Relaxed structures from a DFT study of these cases:
- Mg on Zn's site with added H near the interface of amorphous Al2O3 on amorphous InGaZn4O7
- Mg on Zn's site near the interface of amorphous Al2O3 on amorphous InGaZn4O7

They can include metastable forms and reference structures, such as a clean host or a free molecule. Learned potentials proposed many of the starting structures, and made any amorphous part.

A periodic cell (Al52Ga11HIn11MgO155Zn43, charge +1), relaxed in r2SCAN:
274
Lattice="11 0 0 0 11 0 0 0 25.5228" pbc="T T T"
O 2.178 0.315 0.01
Zn 3.573 4.392 0.042
Al 3.62 1.346 0.051
Zn 0.555 1.33 0.175
O 5.52 3.888 0.165
O 8.56 7.748 0.175
Al 10.68 4.58 0.349
Zn 2.273 6.94 0.332
Zn 10.521 7.902 0.425
Zn 5.095 8.636 0.373
Ga 6.65 0.5 0.507
O 7.007 9.729 0.578
In 7.558 5.818 0.65
O 3.212 8.829 0.779
Zn 8.617 2.314 1.409
O 2.992 5.6 1.44
O 6.013 7.199 1.438
O 3.963 1.858 1.714
O 10.428 1.569 1.819
O 6.874 1.369 2.115
O 7.763 3.997 2.054
O 10.848 4.471 2.145
O 0.871 7.603 2.102
In 7.748 8.454 2.116
In 5.708 3.198 2.255
Zn 4.455 6.529 2.379
Zn 1.353 5.703 2.569
O 8.71 6.615 2.592
Zn 2.367 8.885 2.593
Zn 10.695 10.898 2.741
O 9.545 9.364 2.951
O 1.675 10.675 3.027
Ga 3.063 0.953 3.058
Zn 0.337 2.771 3.165
O 4.851 4.87 3.299
Zn 10.47 7.668 3.508
In 8.958 4.811 3.626
O 3.796 7.921 3.627
O 6.961 9.607 3.641
O 2.159 2.413 3.827
Zn 6.296 0.651 3.852
O 4.39 10.983 3.879
O 5.504 2.534 4.368
O 1.947 5.459 4.445
Zn 5.286 8.965 4.412
Ga 8.659 10.028 4.588
O 10.206 3.364 4.714
In 3.435 3.836 4.659
O 10.295 0.18 4.767
Zn 5.766 5.707 4.777
O 0.917 8.4 4.864
Zn 2.584 7.298 5.048
Zn 1.064 10.356 5.038
O 9.959 6.32 5.053
O 7.697 0.479 5.314
O 7.582 4.998 5.269
O 6.353 7.353 5.498
Zn 4.258 0.416 5.774
In 0.381 4.825 5.754
O 8.895 8.662 5.822
Zn 9.438 1.591 5.893
Ga 8.132 6.855 5.88
O 4.652 4.673 6.089
O 2.379 0.17 6.213
In 6.451 3.236 6.17
O 5.182 9.724 6.232
In 10.748 7.954 6.583
O 1.823 3.557 6.657
O 3.214 7.739 6.825
Zn 6.718 10.832 6.868
O 5.377 1.456 7.023
Zn 1.494 1.637 7.011
O 8.193 2.459 7.147
Zn 5.234 8.014 7.089
O 0.581 6.16 7.438
Zn 2.669 9.566 7.462
O 10.689 1.455 7.612
O 8.726 6.858 7.715
O 0.713 9.356 7.705
Zn 4.686 5.123 7.977
O 6.246 4.039 8.213
Zn 2.321 6.809 8.254
Zn 4.203 1.297 8.54
Zn 9.696 2.858 8.543
Ga 1.963 3.846 8.512
O 5.617 6.794 8.5
O 6.996 9.902 8.523
Zn 0.031 10.852 8.692
Zn 6.987 2.342 8.78
Zn 7.317 5.621 8.829
O 2.525 2.125 8.898
O 3.749 10.369 8.881
Zn 10.264 5.709 8.963
O 3.116 5.13 9.107
In 8.403 8.484 9.073
O 0.392 4.006 9.418
O 8.792 4.452 9.354
Zn 5.547 10.27 9.7
O 9.511 10.106 9.785
O 5.678 1.369 9.932
O 2.502 7.723 9.904
O 8.525 2.01 10.087
O 10.476 7.117 10.285
O 1.14 10.996 10.317
O 7.578 7.119 10.398
Zn 5.586 7.32 10.369
In 2.871 9.644 10.725
Ga 8.497 0.33 10.783
In 2.138 1.725 11
Ga 1.137 7.272 11.039
Ga 8.414 3.675 11.117
Zn 3.488 5.134 11.199
O 4.964 8.993 11.184
O 6.586 3.906 11.34
Ga 5.399 2.468 11.392
Zn 0.401 4.415 11.385
O 3.704 3.204 11.478
Zn 10.796 9.991 11.457
H 6.351 9.838 11.575
Mg 9.006 6.935 11.744
O 7.182 10.379 11.663
O 3.498 0.339 11.824
O 9.594 4.942 11.844
O 4.961 6.204 11.895
O 1.727 5.765 12.03
O 1.271 8.826 12.025
O 0.664 2.654 12.142
O 9.613 0.355 12.272
O 9.556 8.629 12.645
Zn 6.462 5.321 12.761
O 8.438 2.659 12.881
Zn 4.792 7.851 12.999
O 5.631 1.647 13.143
Ga 10.153 1.976 13.142
Zn 8.27 9.849 13.258
Al 4.123 0.542 13.438
O 8.026 6.278 13.549
Zn 0.156 8.546 13.697
Zn 9.641 5.234 13.81
O 3.034 7.537 13.855
Al 2.027 6.067 14.014
Ga 7.108 2.453 14.132
Zn 4.315 3.262 14.079
Zn 1.553 2.686 14.154
O 2.732 4.424 14.215
O 0.233 6.63 14.202
O 6.3 8.29 14.167
O 0.226 1.185 14.349
O 3.179 1.671 14.29
O 6.195 4.109 14.326
O 4.256 9.989 14.329
O 10.499 3.679 14.405
O 7.263 10.629 14.654
O 1.293 9.621 14.853
Al 7.581 7.314 14.954
Al 2.909 8.91 14.953
Al 5.826 9.734 15.252
Al 0.392 10.992 15.55
O 7.8 1.91 15.769
O 9.074 7.835 15.801
Al 8.149 0.214 16.031
O 4.361 5.704 16.001
O 1.83 6.016 15.969
Al 0.185 6.706 16.037
O 9.727 10.429 15.954
O 4.603 3.248 16.143
Al 10.745 3.766 16.126
Al 2.963 4.449 16.139
Al 5.905 4.785 16.064
O 1.488 3.264 16.247
O 6.883 6.361 16.245
O 5.348 0.163 16.547
O 10.089 5.415 16.562
O 3.219 8.403 16.599
O 6.416 8.914 16.723
O 0.913 0.55 17.049
O 7.387 4.149 16.99
Al 9.742 8.961 16.963
Al 4.845 1.784 17.103
O 0.345 8.187 17.055
O 9.848 2.842 17.253
Al 3.531 6.501 17.41
Al 1.623 2.008 17.528
Al 8.515 5.399 17.515
Al 7.955 2.541 17.558
O 7.745 0.05 17.755
Al 6.435 7.478 17.817
Al 1.935 8.65 17.83
O 3.29 1.541 17.932
O 3.073 4.732 17.921
Al 6.087 10.258 17.988
O 6.162 2.337 18.211
O 5.044 6.55 18.431
O 7.793 6.625 18.585
O 2.433 7.197 18.628
O 9.481 9.432 18.662
O 2.22 10.043 18.83
O 1.095 2.949 18.921
O 8.78 1.92 19.13
Al 10.197 3.084 19.11
O 9.171 4.587 19.068
O 5.971 8.83 19.087
Al 3.329 0.352 19.249
O 5.089 0.144 19.326
Al 8.95 0.153 19.261
Al 2.511 4.19 19.479
Al 5.74 3.1 19.727
O 3.938 3.108 20.103
O 6.461 4.692 20.056
O 1.139 5.297 20.069
Al 5.199 5.932 20.083
O 0.732 8.414 20.139
Al 10.004 8.5 20.059
Al 8.198 5.622 20.15
O 10.676 0.259 20.264
Al 2.024 6.964 20.335
Al 1.184 10.146 20.419
O 9.364 6.981 20.475
O 3.574 5.583 20.638
Al 5.033 8.649 20.579
O 7.753 10.803 20.563
O 2.447 0.426 20.79
Al 6.103 0.348 20.864
O 10.534 3.04 20.949
O 3.303 8.344 20.983
O 5.902 2.071 21.156
O 5.851 7.163 21.194
Al 0.574 4.371 21.428
O 9.521 9.185 21.643
Al 10.743 1.437 21.673
O 5.291 9.993 21.667
Al 4.25 2.633 21.849
O 8.368 5.547 22.027
O 2.188 3.764 22.055
O 1.829 6.639 22.144
Al 9.03 7.296 22.192
Al 8.404 10.481 22.231
O 0.954 10.066 22.361
O 9.234 1.127 22.525
Al 3.286 5.34 22.511
Al 2.35 0.319 22.583
O 3.957 1.153 22.782
O 4.711 4.086 22.817
Al 2.968 8.075 22.752
O 1.065 1.614 22.947
O 6.837 0.321 23.007
O 10.789 4.819 22.97
O 7.633 7.937 23.008
Al 5.972 7.222 23.083
O 4.206 6.835 23.168
Al 8.957 4.579 23.34
O 10.431 7.496 23.29
O 7.553 3.379 23.399
Al 10.617 9.313 23.376
Al 5.069 10.571 23.392
O 3.256 9.85 23.498
Al 7.9 1.66 23.551
Al 0.811 6.356 23.66
Al 1.646 3.265 23.78
O 8.967 9.947 23.899
Al 6.04 4.216 23.994
O 2.283 5.097 24.1
O 5.756 8.869 24.095
O 6.529 5.881 24.212
O 1.928 7.872 24.228
Al 7.702 8.888 24.553
O 3.017 2.736 24.774
Al 2.121 9.571 25.016
O 5.048 0.412 25.094
O 0.392 3.163 25.108
O 9.073 4.735 25.126
O 0.295 9.547 25.097
O 8.024 1.475 25.278
O 0.346 6.146 25.438

A periodic cell (Al52Ga11HIn11MgO155Zn43, charge +1), relaxed in r2SCAN:
274
Lattice="11 0 0 0 11 0 0 0 25.5228" pbc="T T T"
O 2.169 0.309 0.013
Zn 3.553 4.377 0.045
Al 3.611 1.343 0.055
Zn 0.545 1.316 0.215
O 5.507 3.881 0.171
O 8.551 7.746 0.177
Al 10.674 4.566 0.349
Zn 2.249 6.954 0.37
Zn 10.511 7.893 0.426
Zn 5.085 8.634 0.394
Ga 6.638 0.499 0.508
O 6.995 9.727 0.59
In 7.554 5.813 0.659
O 3.202 8.83 0.789
Zn 8.614 2.315 1.413
O 2.993 5.589 1.442
O 6.02 7.193 1.441
O 3.949 1.879 1.707
O 10.417 1.562 1.846
O 6.87 1.378 2.113
O 7.752 3.995 2.07
O 10.846 4.47 2.143
O 0.874 7.6 2.072
In 7.751 8.455 2.131
In 5.69 3.195 2.277
Zn 4.463 6.512 2.379
Zn 1.349 5.699 2.573
O 8.731 6.62 2.585
Zn 2.354 8.896 2.626
Zn 10.725 10.907 2.815
O 9.543 9.376 2.975
Ga 3.057 0.957 3.059
O 1.681 10.685 3.054
Zn 0.343 2.784 3.17
O 4.886 4.88 3.338
Zn 10.483 7.679 3.499
In 8.951 4.825 3.638
O 3.808 7.911 3.61
O 6.964 9.576 3.679
Zn 6.348 0.601 3.822
O 2.169 2.442 3.815
O 4.429 10.975 3.794
O 5.454 2.491 4.417
O 1.947 5.473 4.443
Zn 5.237 8.997 4.429
Ga 8.675 10.019 4.626
O 10.213 3.386 4.715
In 3.434 3.865 4.673
O 10.311 0.174 4.813
Zn 5.756 5.781 4.837
O 0.956 8.39 4.801
O 9.959 6.333 5.069
Zn 2.626 7.297 5.058
Zn 1.079 10.352 5.203
O 7.69 0.457 5.344
O 7.577 5.022 5.277
Zn 4.382 0.646 5.644
O 6.392 7.402 5.583
In 0.379 4.855 5.761
Zn 9.466 1.614 5.891
Ga 8.162 6.873 5.939
O 8.943 8.67 5.865
O 2.522 0.331 6.13
O 4.667 4.682 6.101
In 6.479 3.272 6.174
O 5.031 9.792 6.211
In 10.815 7.991 6.559
O 1.856 3.641 6.661
O 3.316 7.723 6.804
Zn 6.667 10.8 6.883
Zn 1.576 1.707 6.979
O 5.477 1.482 7.064
O 8.243 2.506 7.134
Zn 5.419 8.154 7.226
Zn 2.99 9.654 7.274
O 0.884 9.55 7.368
O 0.587 6.214 7.453
O 10.763 1.552 7.567
O 8.733 6.868 7.777
Zn 4.706 5.139 7.98
O 6.268 4.045 8.224
Zn 2.388 6.836 8.198
O 6.807 9.605 8.387
Zn 9.73 2.912 8.524
Ga 1.993 3.891 8.518
Zn 0.105 10.871 8.513
Zn 4.273 1.23 8.556
O 5.624 6.773 8.55
Zn 7.013 2.337 8.753
Zn 7.318 5.633 8.85
O 2.628 2.19 8.878
O 3.929 10.33 8.877
Zn 10.244 5.776 8.954
O 3.138 5.173 9.134
In 8.377 8.508 9.173
O 0.418 4.064 9.423
O 8.812 4.486 9.375
O 9.614 10.145 9.639
O 2.332 7.777 9.824
O 5.732 1.376 9.942
Zn 5.729 10.227 9.998
O 1.268 0.051 10.121
O 8.593 2.034 10.056
O 10.37 7.162 10.36
Zn 5.566 7.291 10.408
O 7.548 7.115 10.483
In 2.905 9.645 10.598
Ga 8.609 0.35 10.749
In 2.196 1.763 10.952
Ga 1.071 7.282 11.018
Ga 8.431 3.663 11.101
Zn 3.466 5.129 11.191
O 4.787 8.868 11.231
O 7.282 10.226 11.222
Zn 10.969 10.202 11.277
Ga 5.432 2.466 11.381
O 6.615 3.897 11.356
Zn 0.39 4.411 11.39
O 3.74 3.21 11.528
O 3.46 0.317 11.807
Mg 8.954 6.863 11.799
O 9.584 4.92 11.888
O 4.92 6.158 11.943
O 1.694 5.798 12.023
O 1.164 8.882 11.954
O 0.7 2.643 12.126
O 9.766 0.348 12.18
Zn 6.412 5.278 12.772
O 8.453 2.593 12.875
Zn 4.677 7.862 12.954
Zn 7.57 9.642 12.989
O 5.644 1.583 13.102
Ga 10.178 1.942 13.107
O 9.314 8.55 13.051
Al 4.103 0.529 13.405
O 7.954 6.231 13.6
Zn 0.274 8.622 13.633
Zn 9.553 5.184 13.855
O 2.95 7.557 13.86
Zn 4.292 3.268 14.032
Al 1.979 6.058 13.998
H 9.203 8.265 13.989
Ga 7.098 2.393 14.106
Zn 1.556 2.679 14.136
O 6.287 8.338 14.078
O 2.703 4.418 14.194
O 0.193 6.705 14.182
O 3.188 1.671 14.274
O 6.168 4.046 14.326
O 4.217 9.989 14.337
O 0.208 1.216 14.383
O 10.53 3.708 14.399
O 7.177 10.649 14.603
O 1.298 9.677 14.871
Al 7.441 7.284 14.977
Al 2.886 8.918 14.978
Al 5.759 9.779 15.277
Al 0.354 0.011 15.574
O 8.949 7.868 15.742
O 7.799 1.884 15.756
O 1.774 5.963 15.937
O 9.702 10.406 15.926
Al 8.122 0.177 15.97
O 4.302 5.677 15.997
Al 0.175 6.695 16.009
O 4.572 3.234 16.147
Al 10.758 3.775 16.12
Al 2.932 4.425 16.131
Al 5.852 4.743 16.064
O 1.483 3.234 16.249
O 6.728 6.355 16.231
O 10.064 5.431 16.55
O 5.305 0.146 16.558
O 3.172 8.371 16.608
O 6.344 8.88 16.692
Al 9.681 8.944 16.937
O 7.377 4.146 16.972
O 0.289 8.172 17.018
O 0.838 0.556 17.09
Al 4.816 1.773 17.105
O 9.826 2.891 17.248
Al 3.505 6.469 17.426
Al 1.602 1.995 17.544
Al 7.942 2.522 17.522
Al 8.547 5.327 17.561
O 7.722 10.998 17.709
Al 6.395 7.439 17.803
Al 1.881 8.619 17.836
O 3.266 1.513 17.933
O 3.034 4.711 17.921
Al 6.068 10.232 17.987
O 6.149 2.322 18.195
O 5.007 6.528 18.448
O 7.78 6.59 18.541
O 2.381 7.161 18.621
O 9.454 9.406 18.643
O 2.193 10.018 18.817
O 1.075 2.937 18.93
O 8.768 1.885 19.083
Al 10.181 3.057 19.114
O 9.159 4.563 19.11
O 5.964 8.798 19.075
Al 8.928 0.124 19.236
Al 3.312 0.316 19.243
O 5.074 0.115 19.326
Al 2.49 4.178 19.491
Al 5.729 3.082 19.716
O 3.93 3.097 20.095
O 6.445 4.678 20.05
O 1.109 5.28 20.078
Al 5.173 5.908 20.096
O 0.704 8.395 20.119
Al 9.974 8.49 20.052
Al 8.163 5.612 20.163
O 10.652 0.236 20.252
Al 1.997 6.943 20.339
Al 1.159 10.127 20.413
O 9.308 6.983 20.466
O 7.737 10.786 20.548
O 3.545 5.563 20.637
Al 5.024 8.625 20.574
O 2.429 0.402 20.779
Al 6.089 0.33 20.872
O 10.511 3.01 20.948
O 3.288 8.323 20.972
O 5.894 2.057 21.143
O 5.843 7.139 21.192
Al 0.549 4.343 21.432
O 9.505 9.174 21.639
Al 10.728 1.408 21.671
O 5.283 9.964 21.666
Al 4.244 2.62 21.843
O 2.171 3.745 22.046
O 8.355 5.535 22.032
O 1.813 6.633 22.146
Al 9.012 7.286 22.195
Al 8.387 10.466 22.224
O 0.936 10.048 22.347
O 9.216 1.11 22.518
Al 3.268 5.323 22.516
Al 2.338 0.301 22.573
O 3.95 1.131 22.759
O 4.702 4.074 22.81
Al 2.954 8.061 22.753
O 1.054 1.594 22.935
O 6.821 0.31 22.991
O 10.77 4.797 22.972
O 7.615 7.93 23.009
Al 5.958 7.209 23.091
O 4.194 6.82 23.159
Al 8.94 4.566 23.347
O 10.42 7.482 23.282
O 7.537 3.365 23.399
Al 10.604 9.3 23.375
Al 5.054 10.554 23.392
Al 7.888 1.646 23.55
O 3.239 9.838 23.493
Al 0.804 6.344 23.666
Al 1.632 3.244 23.777
O 8.95 9.936 23.894
Al 6.025 4.205 24.001
O 2.265 5.076 24.093
O 5.741 8.859 24.106
O 6.52 5.869 24.213
O 1.925 7.855 24.236
Al 7.687 8.881 24.56
O 3.017 2.722 24.753
Al 2.112 9.562 25.023
O 5.038 0.409 25.088
O 0.387 3.143 25.114
O 9.061 4.716 25.133
O 0.287 9.538 25.086
O 8.016 1.466 25.277
O 0.332 6.133 25.433

A periodic cell (Al52Ga11HIn11MgO155Zn43, charge +1), relaxed in r2SCAN:
274
Lattice="11 0 0 0 11 0 0 0 25.5228" pbc="T T T"
Al 3.62 1.354 0.031
Zn 3.567 4.39 0.042
Zn 0.554 1.337 0.167
O 5.518 3.899 0.163
O 8.559 7.75 0.173
Al 10.684 4.586 0.349
Zn 2.277 6.938 0.322
Zn 10.52 7.905 0.432
Zn 5.09 8.64 0.367
Ga 6.643 0.503 0.512
In 7.556 5.822 0.649
O 7.005 9.733 0.573
O 3.205 8.832 0.776
Zn 8.603 2.328 1.401
O 2.986 5.602 1.439
O 6.004 7.203 1.431
O 3.943 1.889 1.691
O 10.414 1.58 1.803
O 6.859 1.375 2.118
O 7.758 4.006 2.055
O 10.847 4.483 2.144
O 0.854 7.614 2.114
In 7.733 8.456 2.113
In 5.703 3.216 2.256
Zn 4.447 6.537 2.38
Zn 1.349 5.716 2.575
O 8.697 6.62 2.594
Zn 2.357 8.895 2.588
Zn 10.646 10.905 2.714
Ga 3.03 0.978 3.019
O 9.521 9.365 2.954
O 1.639 10.691 2.996
Zn 0.312 2.784 3.158
O 4.857 4.896 3.312
Zn 10.454 7.675 3.519
In 8.931 4.825 3.643
O 3.772 7.924 3.625
O 6.931 9.608 3.632
O 2.136 2.425 3.82
O 4.339 0.015 3.857
Zn 6.249 0.658 3.857
O 5.492 2.556 4.353
Zn 5.276 8.938 4.42
O 1.947 5.472 4.451
In 3.435 3.84 4.645
Ga 8.615 10.037 4.589
O 10.184 3.373 4.71
O 10.253 0.193 4.75
Zn 5.738 5.744 4.819
O 0.908 8.422 4.891
Zn 1.035 10.382 4.974
O 9.95 6.331 5.065
Zn 2.59 7.317 5.08
O 7.646 0.476 5.33
O 7.562 5.022 5.287
O 6.33 7.382 5.561
In 0.381 4.818 5.739
Zn 4.156 0.417 5.752
O 8.88 8.676 5.817
Zn 9.4 1.579 5.898
Ga 8.108 6.874 5.906
O 4.628 4.675 6.093
In 6.418 3.238 6.178
O 5.089 9.747 6.173
O 2.292 0.101 6.255
In 10.724 7.961 6.583
O 1.806 3.538 6.659
O 3.206 7.728 6.864
Zn 6.599 10.87 6.869
O 5.29 1.479 6.977
Zn 1.486 1.624 7.038
O 8.174 2.46 7.153
Zn 5.245 8.151 7.209
O 0.566 6.144 7.432
Zn 2.634 9.538 7.519
O 10.671 1.407 7.61
O 8.731 6.918 7.744
O 0.684 9.156 7.942
Zn 4.681 5.155 7.968
O 6.246 4.066 8.208
Zn 2.304 6.788 8.272
Zn 9.698 2.828 8.543
Ga 1.986 3.815 8.511
O 5.606 6.806 8.524
O 6.689 9.798 8.456
Zn 4.224 1.173 8.562
Zn 0.015 10.815 8.69
Zn 6.996 2.383 8.804
Zn 7.3 5.647 8.844
O 2.54 2.093 8.891
Zn 10.247 5.653 8.856
O 3.787 10.299 8.904
In 8.19 8.584 9.041
O 3.119 5.107 9.122
O 8.793 4.481 9.332
O 0.399 3.995 9.405
H 10.848 7.925 9.632
O 9.483 10.083 9.743
O 5.68 1.42 9.913
O 2.497 7.662 9.944
O 8.572 2.057 10.083
Zn 5.678 10.303 10.138
O 10.642 7.159 10.209
O 1.143 10.971 10.313
O 7.569 7.135 10.396
Zn 5.53 7.315 10.389
In 2.855 9.631 10.693
Ga 8.558 0.38 10.828
In 2.162 1.699 10.989
Ga 8.451 3.711 11.111
Zn 3.535 5.088 11.198
Ga 1.306 7.223 11.226
O 6.621 3.924 11.334
O 4.785 8.873 11.256
Ga 5.43 2.485 11.386
Zn 0.424 4.369 11.364
O 7.155 10.426 11.405
O 3.723 3.183 11.5
Zn 10.784 10.011 11.493
O 3.531 0.328 11.801
O 9.648 5.038 11.783
Mg 8.929 6.968 11.775
O 4.964 6.164 11.928
O 1.751 5.681 12.094
O 1.222 8.822 12.071
O 9.747 0.452 12.219
O 0.738 2.66 12.166
O 9.443 8.671 12.62
Zn 6.46 5.303 12.783
O 8.491 2.729 12.881
Zn 4.765 7.867 12.987
Zn 7.792 9.622 13.037
O 5.665 1.646 13.121
Ga 10.2 2.005 13.152
Al 4.161 0.522 13.411
O 8.038 6.265 13.55
Zn 0.003 8.583 13.737
Zn 9.678 5.252 13.781
O 3.019 7.514 13.858
Ga 7.141 2.444 14.105
Zn 4.338 3.242 14.08
Al 2.035 6.04 14.074
O 6.377 8.326 14.095
Zn 1.607 2.667 14.163
O 2.754 4.399 14.247
O 0.234 6.657 14.201
O 3.224 1.637 14.292
O 6.206 4.089 14.334
O 4.255 9.963 14.318
O 0.233 1.234 14.41
O 10.545 3.718 14.392
O 7.223 10.652 14.603
O 1.257 9.617 14.836
Al 2.877 8.906 14.932
Al 7.602 7.309 14.955
Al 5.814 9.758 15.256
Al 0.386 10.992 15.56
O 7.829 1.903 15.743
O 9.103 7.809 15.8
O 9.726 10.41 15.937
Al 8.151 0.194 15.969
O 4.352 5.689 16.006
O 1.812 5.991 15.977
Al 0.172 6.712 16.04
Al 10.772 3.763 16.119
Al 5.909 4.78 16.062
O 4.607 3.24 16.153
Al 2.98 4.416 16.159
O 6.839 6.374 16.208
O 1.505 3.239 16.262
O 5.336 0.149 16.549
O 10.107 5.406 16.575
O 3.204 8.402 16.578
O 6.426 8.905 16.695
O 7.402 4.151 16.984
Al 9.745 8.959 16.963
O 0.903 0.524 17.073
Al 4.844 1.773 17.104
O 0.347 8.187 17.062
O 9.858 2.855 17.248
Al 3.53 6.487 17.413
Al 1.619 1.985 17.543
Al 7.965 2.522 17.53
Al 8.561 5.357 17.543
O 7.753 0.048 17.715
Al 6.439 7.46 17.791
Al 1.94 8.65 17.823
O 3.292 1.529 17.936
O 3.077 4.723 17.934
Al 6.103 10.252 17.977
O 6.17 2.328 18.198
O 5.046 6.545 18.426
O 7.802 6.604 18.555
O 2.437 7.196 18.623
O 9.477 9.43 18.658
O 2.235 10.032 18.835
O 1.099 2.936 18.933
O 8.784 1.912 19.112
Al 10.202 3.073 19.111
O 9.185 4.579 19.095
O 5.983 8.819 19.066
Al 8.953 0.148 19.242
O 5.104 0.136 19.323
Al 3.342 0.34 19.252
Al 2.514 4.182 19.492
Al 5.752 3.094 19.715
O 6.465 4.69 20.049
O 3.951 3.102 20.103
O 1.136 5.298 20.063
Al 5.199 5.926 20.077
O 0.732 8.411 20.137
Al 10.004 8.505 20.058
Al 8.191 5.623 20.152
O 10.681 0.256 20.258
Al 2.024 6.962 20.329
Al 1.19 10.143 20.417
O 9.343 6.993 20.467
O 3.574 5.578 20.633
Al 5.042 8.644 20.563
O 7.762 10.799 20.551
O 2.453 0.423 20.788
Al 6.114 0.343 20.863
O 10.531 3.035 20.95
O 3.311 8.34 20.973
O 5.92 2.069 21.147
O 5.858 7.158 21.184
Al 0.566 4.373 21.422
O 9.528 9.188 21.643
Al 10.746 1.431 21.67
O 5.3 9.984 21.658
Al 4.274 2.628 21.844
O 2.181 3.772 22.045
O 8.371 5.549 22.026
O 1.831 6.643 22.138
Al 9.029 7.298 22.19
Al 8.408 10.482 22.225
O 0.956 10.068 22.36
O 9.236 1.127 22.522
Al 3.286 5.339 22.505
Al 2.355 0.321 22.579
Al 2.972 8.076 22.744
O 3.968 1.148 22.772
O 4.716 4.086 22.81
O 1.069 1.615 22.942
O 6.839 0.32 22.993
O 10.788 4.821 22.968
O 7.632 7.943 23.002
Al 5.974 7.223 23.077
O 4.209 6.834 23.16
Al 8.957 4.581 23.34
O 10.431 7.496 23.285
O 7.554 3.38 23.398
Al 10.618 9.313 23.373
Al 5.072 10.566 23.385
Al 7.9 1.659 23.547
O 3.26 9.85 23.491
Al 0.812 6.36 23.654
Al 1.645 3.271 23.768
O 8.968 9.949 23.897
Al 6.041 4.221 23.992
O 2.284 5.102 24.095
O 5.756 8.869 24.091
O 6.534 5.885 24.205
O 1.932 7.874 24.22
Al 7.702 8.891 24.551
O 3.024 2.741 24.747
Al 2.12 9.573 25.009
O 5.048 0.413 25.088
O 0.4 3.171 25.105
O 9.075 4.736 25.127
O 0.295 9.547 25.095
O 8.016 1.477 25.275
O 0.349 6.154 25.435
O 2.178 0.321 25.518
